Relaxed surfaces of SmRuCo2B2 (Cmmm)

Miller indices refer to the conventional cell with roughly a = 5.1 Å, b = 9.3 Å, c = 3.0 Å. A slab's termination, or an adsorbate's site, needn't be the most stable one. Unless it was free, the lattice is the bulk crystal's, which may come from another functional.

A (111) slab (20 B, 20 Co, 10 Ru and 10 Sm atoms), relaxed in r2SCAN:
60
Lattice="5.9162 0 0 1.5107 9.6231 0 0 0 27.8868" pbc="T T F"
Co 0.737 0.612 8.11
B 6.455 9.398 8.341
B 2.535 4.538 8.463
Sm 5.059 3.047 8.599
Sm 3.086 7.519 8.654
Ru 1.977 2.686 9.008
Co 3.178 0.371 9.073
Ru 5.846 7.518 9.088
Co 0.938 5.228 9.237
B 4.957 5.621 9.78
B 1.341 0.762 9.901
Co 3.186 4.785 10.275
Co 6.927 9.58 10.28
B 1.335 3.889 10.66
B 5.082 8.716 10.655
Sm 3.609 2.057 11.396
Co 5.405 4.435 11.429
Ru 0.558 2.043 11.451
Sm 1.43 6.925 11.459
Ru 4.299 6.851 11.451
Co 3.223 9.233 11.498
B 5.781 0.147 12.294
B 3.582 4.958 12.289
Co 1.717 4.105 12.686
Co 5.436 8.906 12.71
B 5.776 3.261 13.124
B 3.6 8.056 13.155
Sm 2.075 1.355 13.942
Ru 5.034 1.355 13.942
Co 3.922 3.753 13.931
Ru 2.831 6.167 13.942
Sm 5.789 6.166 13.942
Co 1.739 8.58 13.954
B 2.061 4.277 14.729
B 5.802 9.072 14.76
Co 6.142 3.427 15.175
Co 3.944 8.228 15.199
B 4.286 2.563 15.59
B 2.079 7.376 15.595
Ru 3.592 0.667 16.433
Co 2.438 3.1 16.386
Sm 4.231 5.408 16.426
Ru 1.362 5.482 16.433
Sm 0.542 0.653 16.488
Co 6.173 7.898 16.455
B 0.58 3.617 17.23
B 4.327 8.444 17.224
Co 4.65 2.753 17.604
Co 2.476 7.548 17.609
B 2.809 1.947 17.983
B 6.621 6.713 18.105
Co 4.724 7.106 18.647
Co 0.972 2.34 18.811
Ru 5.732 4.815 18.797
Ru 2.174 0.024 18.876
Sm 2.576 4.815 19.23
Sm 6.519 9.288 19.285
B 3.126 7.794 19.421
B 5.122 2.935 19.543
Co 3.413 2.099 19.775

A (111) slab (20 B, 20 Co, 10 Ru and 10 Sm atoms), relaxed in r2SCAN with the first 24 atoms held:
60
Lattice="5.9162 0 0 1.5107 9.6231 0 0 0 27.4541" pbc="T T F"
Co 3.241 0.331 11.458
Ru 2.139 2.737 11.458
Sm 5.098 2.737 11.458
Co 1.038 5.143 11.458
Sm 2.895 7.548 11.458
Ru 5.853 7.548 11.458
B 1.384 0.836 12.268
B 5.098 5.647 12.268
Co 3.241 4.797 12.701
Co 6.954 9.608 12.701
B 1.384 3.946 13.133
B 5.098 8.758 13.133
Ru 0.629 2.045 13.943
Sm 3.587 2.045 13.943
Co 5.444 4.451 13.943
Sm 1.384 6.857 13.943
Ru 4.342 6.857 13.943
Co 3.241 9.262 13.943
B 5.79 0.144 14.753
B 3.587 4.956 14.753
Co 1.73 4.105 15.186
Co 5.444 8.917 15.186
B 5.79 3.254 15.619
B 3.587 8.066 15.619
Co 2.298 1.294 8.041
Co 6.011 6.106 8.041
B 0.565 0.475 8.347
B 4.278 5.287 8.347
Sm 0.746 3.506 8.687
Sm 4.46 8.318 8.687
Ru 3.581 3.409 8.998
Ru 1.378 8.221 8.998
Co 4.703 1.064 9.089
Co 2.5 5.876 9.089
B 2.85 1.497 9.854
B 6.563 6.308 9.854
Co 1.015 0.652 10.282
Co 4.729 5.463 10.282
B 2.887 4.597 10.637
B 6.6 9.408 10.637
Sm 2.019 1.293 16.426
Ru 5.083 1.362 16.436
Sm 5.733 6.104 16.426
Ru 2.88 6.173 16.436
Co 3.95 3.77 16.463
Co 1.748 8.582 16.463
B 2.1 4.317 17.208
B 5.813 9.129 17.208
Co 6.158 3.413 17.645
Co 3.955 8.224 17.645
B 4.409 2.609 18.13
B 2.206 7.421 18.13
Co 2.492 2.991 18.646
Co 6.205 7.802 18.646
Ru 3.546 0.71 18.779
Ru 1.343 5.521 18.779
Sm 0.43 0.542 19.196
Sm 4.144 5.354 19.196
B 0.912 3.669 19.453
B 4.625 8.48 19.453

A (201) slab (24 B, 24 Co, 12 Ru and 12 Sm atoms, net moment 0.4 μB), relaxed in r2SCAN:
72
Lattice="7.8622 0 0 0 9.2708 0 0 0 27.1075" pbc="T T F"
Ru 1.874 4.635 7.899
Sm 5.122 4.635 8.425
Sm 1.385 0 8.505
B 4.756 1.822 8.739
B 0.902 3.038 8.749
B 0.902 6.233 8.749
B 4.756 7.449 8.739
Co 6.674 2.256 8.918
Co 2.883 2.454 8.864
Co 2.883 6.817 8.864
Co 6.674 7.015 8.918
Ru 3.874 0 9.519
Ru 7.626 4.635 9.629
Sm 6.703 0 10.607
B 2.679 1.623 10.648
Co 0.721 2.304 10.629
Sm 2.737 4.635 10.647
Co 0.721 6.966 10.629
B 2.679 7.648 10.648
Co 4.646 2.293 10.7
B 6.597 3.029 10.703
B 6.597 6.242 10.703
Co 4.646 6.978 10.7
Ru 1.559 0 11.557
Ru 5.449 4.635 11.602
Sm 4.356 0 12.545
B 0.431 1.615 12.578
Co 2.381 2.305 12.592
Co 6.31 2.312 12.597
B 4.348 3.036 12.594
Sm 0.419 4.635 12.567
B 4.348 6.235 12.594
Co 2.381 6.966 12.592
Co 6.31 6.959 12.597
B 0.431 7.656 12.578
Ru 7.161 0 13.522
Ru 3.21 4.635 13.586
Sm 2.089 0 14.54
B 6.023 1.599 14.514
Co 0.128 2.33 14.515
Co 4.061 2.323 14.511
B 2.078 3.021 14.529
B 2.078 6.25 14.529
Co 0.128 6.941 14.515
Co 4.061 6.948 14.511
B 6.023 7.672 14.514
Sm 6.015 4.635 14.562
Ru 4.922 0 15.505
Ru 0.95 4.635 15.551
B 3.774 1.606 16.405
Co 5.725 2.343 16.408
Co 5.725 6.928 16.408
B 3.774 7.665 16.405
Sm 7.633 0 16.461
Co 1.788 2.331 16.479
B 7.692 3.013 16.459
Sm 3.668 4.635 16.501
B 7.692 6.258 16.459
Co 1.788 6.94 16.479
Ru 2.745 0 17.478
Ru 6.497 4.635 17.588
Co 7.487 2.182 18.244
Co 3.697 2.379 18.189
Co 3.697 6.892 18.189
Co 7.487 7.089 18.244
B 1.607 1.598 18.358
B 5.615 2.813 18.368
B 5.615 6.458 18.368
B 1.607 7.673 18.358
Sm 1.123 4.635 18.602
Sm 5.249 0 18.682
Ru 0.635 0 19.209

A (010) slab (8 B, 8 Co, 4 Ru and 4 Sm atoms), relaxed in r2SCAN with the first 12 atoms held:
24
Lattice="2.9896 0 0 0 5.1052 0 0 0 32.3876" pbc="T T F"
B 0 2.553 12.365
Co 1.495 1.276 13.069
Co 1.495 3.829 13.069
B 0 0 13.773
Ru 1.495 0 15.387
Sm 0 2.553 15.387
B 0 0 17.001
Co 1.495 1.276 17.704
Co 1.495 3.829 17.704
B 0 2.553 18.408
Sm 0 0 20.022
Ru 1.495 2.553 20.022
B 0 5.104 8.135
Co 1.495 1.269 8.373
Co 1.495 3.835 8.372
B 0 2.552 9.13
Ru 1.495 2.552 10.727
Sm 0 -0.001 10.828
B 0 2.553 21.631
Co 1.495 1.275 22.336
Co 1.495 3.831 22.336
B 0 0 23.14
Sm 0 2.553 24.456
Ru 1.495 0 24.627

A (221) slab (24 B, 24 Co, 12 Ru and 12 Sm atoms, net moment 1.9 μB), relaxed in r2SCAN:
72
Lattice="7.8622 0 0 -3.3151 10.051 0 0 0 26.2035" pbc="T T F"
Sm 0.429 0.358 7.668
B 2.157 6.393 8.448
B 3.777 1.504 8.455
Ru 1.022 4.631 8.701
Ru -0.607 9.655 8.714
Co 5.686 1.975 8.81
Co 1.901 2.237 8.817
Co 0.07 7.081 8.774
Co 3.956 7.132 8.828
B -0.117 2.748 8.919
B -1.838 7.82 8.883
Sm 4.159 4.419 9.164
Sm 2.346 9.327 9.424
B 1.681 0.72 10.183
B -0.007 5.667 10.205
Co -0.286 1.385 10.408
Co 3.662 1.38 10.442
Ru -1.193 3.896 10.351
Co -1.945 6.438 10.379
Co 1.961 6.394 10.432
Ru -2.849 8.958 10.394
B 3.921 7.065 10.742
B 5.606 2.012 10.758
Sm 1.744 3.567 11.301
Sm 0.019 8.579 11.352
B 5.566 5.027 11.894
B 3.916 10.046 11.93
Co 1.333 0.631 12.221
Co 5.267 0.628 12.223
Ru 4.455 3.178 12.165
Co -0.34 5.645 12.228
Co 3.614 5.662 12.198
Ru 2.771 8.185 12.193
B 3.315 1.3 12.475
B 1.64 6.322 12.489
Sm -0.596 2.781 13.078
Sm -2.294 7.796 13.125
B 3.333 4.255 13.714
B 1.658 9.277 13.728
Ru 2.202 2.392 14.011
Co 1.359 4.915 14.005
Co 5.312 4.933 13.975
Ru 0.518 7.4 14.038
Co -0.294 9.949 13.981
Co 3.639 9.946 13.982
B 1.057 0.531 14.273
B -0.593 5.55 14.309
Sm 4.953 1.999 14.851
Sm 3.229 7.01 14.902
B -0.633 8.565 15.445
B 1.051 3.513 15.462
Ru -0.041 1.619 15.809
Co -0.944 4.139 15.824
Co 3.012 4.183 15.771
Co -2.604 9.193 15.795
Co 1.31 9.197 15.761
Ru -1.696 6.682 15.853
B 4.98 4.91 15.998
B 3.291 9.857 16.021
Sm 2.626 1.25 16.779
Sm 0.814 6.158 17.039
B 6.811 2.757 17.32
B 5.089 7.829 17.285
Co 1.017 3.445 17.376
Co 4.903 3.496 17.429
Co 3.072 8.34 17.386
Co -0.714 8.603 17.393
Ru 5.579 0.922 17.49
Ru 3.951 5.946 17.502
B 1.196 9.073 17.749
B 2.816 4.185 17.755
Sm -0.003 0.168 18.536

A (110) slab (12 B, 12 Co, 6 Ru and 6 Sm atoms), relaxed in r2SCAN with the first 12 atoms held:
36
Lattice="2.9896 0 0 0 10.5836 0 0 0 27.4187" pbc="T T F"
Co 1.495 2.279 12.202
Sm 0 4.925 12.202
Co 1.495 7.571 12.202
Sm 0 10.217 12.202
B 0 2.279 13.659
B 0 7.571 13.659
Ru 1.495 0.865 14.438
Co 1.495 3.511 14.438
Ru 1.495 6.157 14.438
Co 1.495 8.802 14.438
B 0 4.743 15.217
B 0 10.034 15.217
Co 1.495 5.13 7.717
Co 1.495 10.422 7.717
Sm 0 2.405 7.904
Sm 0 7.697 7.904
B 0 5.104 9.048
B 0 10.395 9.048
Co 1.495 1.026 9.98
Ru 1.495 3.682 9.959
Co 1.495 6.318 9.98
Ru 1.495 8.973 9.959
B 0 2.272 10.749
B 0 7.564 10.749
Sm 0 2.133 16.601
Sm 0 7.425 16.601
Co 1.495 4.744 16.71
Co 1.495 10.035 16.71
B 0 4.747 18.178
B 0 10.039 18.178
Ru 1.495 3.327 18.943
Ru 1.495 8.618 18.943
Co 1.495 0.665 19.011
Co 1.495 5.957 19.011
B 0 1.947 19.307
B 0 7.239 19.307

A (131) slab (24 B, 24 Co, 12 Ru and 12 Sm atoms), relaxed in r2SCAN:
72
Lattice="5.9162 0 0 -1.3841 12.0767 0 0 0 27.3425" pbc="T T F"
Co 0.118 0.313 8.013
Sm 2.412 2.956 8.496
Sm 1.617 9.145 8.521
B 4.152 0.605 8.699
B 3.344 6.715 8.73
Ru 5.14 2.602 8.807
B 0.02 4.559 8.808
Ru 4.323 8.623 8.813
B -0.728 10.652 8.801
Co 0.952 11.768 8.902
Co 1.694 5.562 8.975
Co 4.089 4.972 9.599
Co 3.338 10.962 9.646
Ru 3.634 1.078 10.732
Sm 0.757 1.186 10.742
B 4.412 3.12 10.707
Co 0.357 4.089 10.714
B 2.227 5.006 10.723
Ru 2.918 7.113 10.735
Sm 0.035 7.21 10.666
B 3.709 9.15 10.711
Co -0.342 10.124 10.694
B 1.492 11.073 10.684
Co 2.559 3.255 11.708
Co 1.851 9.306 11.679
B 0.714 3.399 12.649
B 0.006 9.438 12.635
Co 4.763 2.458 12.667
Ru 1.442 5.468 12.684
Sm 4.424 5.457 12.652
B 2.192 7.543 12.748
Co 4.063 8.49 12.659
Ru 0.758 11.501 12.692
Sm 3.726 11.496 12.657
B 2.91 1.484 12.755
Co 1.047 1.621 13.69
Co 0.336 7.655 13.653
B 5.108 1.732 14.595
B 4.39 7.791 14.588
Co 3.237 0.785 14.684
Ru -0.058 3.808 14.658
Sm 2.876 3.819 14.691
B 0.67 5.877 14.694
Co 2.537 6.817 14.675
Ru -0.758 9.851 14.65
Sm 2.19 9.856 14.686
B -0.006 11.914 14.708
Co 4.741 6.02 15.635
Co 4.065 12.046 15.664
B 3.591 0.125 16.632
Ru 4.381 2.162 16.607
B 5.073 4.269 16.62
Co 1.026 5.186 16.629
B 2.888 6.155 16.635
Sm 0.627 8.089 16.601
Ru 3.666 8.197 16.611
Co 0.342 11.228 16.649
Sm 1.348 2.066 16.677
B 4.424 10.279 16.658
Co 3.211 4.303 17.744
Co 2.578 10.39 17.697
Co -0.311 3.714 18.368
Co -0.953 9.584 18.441
Ru 2.976 0.652 18.53
B 1.364 4.717 18.535
Ru 2.16 6.673 18.535
B 0.728 10.7 18.542
B 3.955 2.56 18.613
B 3.148 8.67 18.644
Sm 5.683 0.13 18.822
Sm 4.888 6.32 18.847
Co 1.266 8.962 19.329

A (041) slab (24 B, 24 Co, 12 Ru and 12 Sm atoms), relaxed in r2SCAN:
72
Lattice="5.1052 0 0 0 15.131 0 0 0 26.4503" pbc="T T F"
Sm 0 0.559 7.715
B 0.001 4.084 8.424
B 2.553 11.635 8.417
Ru 2.554 13.763 8.645
B 2.553 0.889 8.839
Co 1.333 2.557 8.785
Co 3.773 2.558 8.785
Ru 0 6.214 8.768
Co 1.311 9.917 8.822
Co 3.795 9.917 8.822
B 0 8.423 9.127
Sm 2.553 5.518 9.329
Sm 0.001 12.866 9.452
B 0 1.848 10.141
B 2.553 9.309 10.284
Co 1.274 0.243 10.366
Co 3.832 0.243 10.366
Ru 0 4.027 10.539
Co 1.273 7.801 10.533
Co 3.832 7.801 10.534
Ru 2.553 11.521 10.496
B 2.553 13.727 10.729
B 0 6.167 10.827
Sm 2.553 2.961 11.397
Sm 0 10.452 11.489
B 0 14.619 11.846
B 2.553 7.053 11.991
Co 1.276 13.01 12.228
Co 3.83 13.01 12.228
Ru 0 1.651 12.273
Co 1.281 5.473 12.306
Co 3.825 5.473 12.307
Ru 2.553 9.22 12.406
B 0 3.829 12.688
B 2.553 11.397 12.718
Sm 2.553 0.481 13.141
Sm 0 8.04 13.309
B 0 12.254 13.732
B 2.553 4.691 13.762
Ru 0 14.432 14.045
Co 1.272 3.047 14.144
Co 3.833 3.047 14.144
Ru 2.552 6.869 14.178
Co 1.277 10.641 14.222
Co 3.828 10.641 14.222
B 0 1.468 14.46
B 2.552 9.033 14.604
Sm 2.553 13.2 14.961
Sm 0 5.559 15.054
B 2.553 2.353 15.623
B 5.105 9.924 15.722
Co 1.279 0.72 15.917
Co 3.826 0.72 15.917
Ru 2.553 4.494 15.911
Ru 0 12.131 15.954
Co 1.278 8.278 16.084
Co 3.826 8.278 16.084
B 0 14.342 16.166
B 2.552 6.672 16.309
Sm 2.552 10.785 16.999
Sm 0 3.003 17.121
B 2.552 0.098 17.323
B 5.105 7.631 17.611
Co 1.242 13.734 17.628
Co 3.863 13.734 17.628
Ru 2.552 2.306 17.683
Co 1.219 5.963 17.666
Co 3.885 5.963 17.666
Ru 5.104 9.889 17.805
B 2.552 4.436 18.026
B 5.104 12.017 18.033
Sm 2.553 7.961 18.735

A (021) slab (20 B, 20 Co, 10 Ru and 10 Sm atoms), relaxed in r2SCAN with the first 24 atoms held:
60
Lattice="5.1052 0 0 0 11.0317 0 0 0 27.6405" pbc="T T F"
Sm 2.553 0.655 11.499
Co 1.276 3.413 11.499
Co 3.829 3.413 11.499
Sm 0 6.171 11.499
Co 1.276 8.929 11.499
Co 3.829 8.929 11.499
B 0 2.011 12.373
B 2.553 7.527 12.373
Ru 2.553 5.361 12.755
Ru 0 10.876 12.755
B 2.553 3.194 13.136
B 0 8.71 13.136
Co 1.276 1.792 14.011
Co 3.829 1.792 14.011
Sm 0 4.55 14.011
Co 1.276 7.308 14.011
Co 3.829 7.308 14.011
Sm 2.553 10.066 14.011
B 0 0.391 14.886
B 2.553 5.907 14.886
Ru 2.553 3.74 15.267
Ru 0 9.256 15.267
B 2.553 1.574 15.648
B 0 7.089 15.648
Ru 0 2.928 7.912
Ru 2.553 8.444 7.912
B 0 0.925 8.291
B 2.553 6.441 8.291
Sm 2.553 2.32 8.701
Sm 0 7.835 8.701
Co 1.296 4.952 9.053
Co 3.81 4.952 9.053
Co 1.257 10.468 9.053
Co 3.848 10.468 9.053
B 0 3.588 9.877
B 2.553 9.104 9.877
Ru 0 1.444 10.3
Ru 2.553 6.959 10.3
B 2.553 4.778 10.646
B 0 10.294 10.646
Co 1.277 0.207 16.526
Co 3.828 0.207 16.526
Sm 0 2.813 16.486
Co 1.276 5.723 16.526
Co 3.83 5.723 16.526
Sm 2.553 8.329 16.486
B 2.553 4.379 17.328
B 0 9.895 17.328
Ru 2.553 2.15 17.799
Ru 0 7.666 17.799
B 2.553 0.128 18.197
B 0 5.643 18.197
Co 1.199 4.157 18.752
Co 3.906 4.157 18.752
Co 1.354 9.673 18.752
Co 3.751 9.673 18.752
Sm 0 1.093 19.271
Sm 2.553 6.609 19.271
B 2.553 3.145 19.607
B 0 8.661 19.607
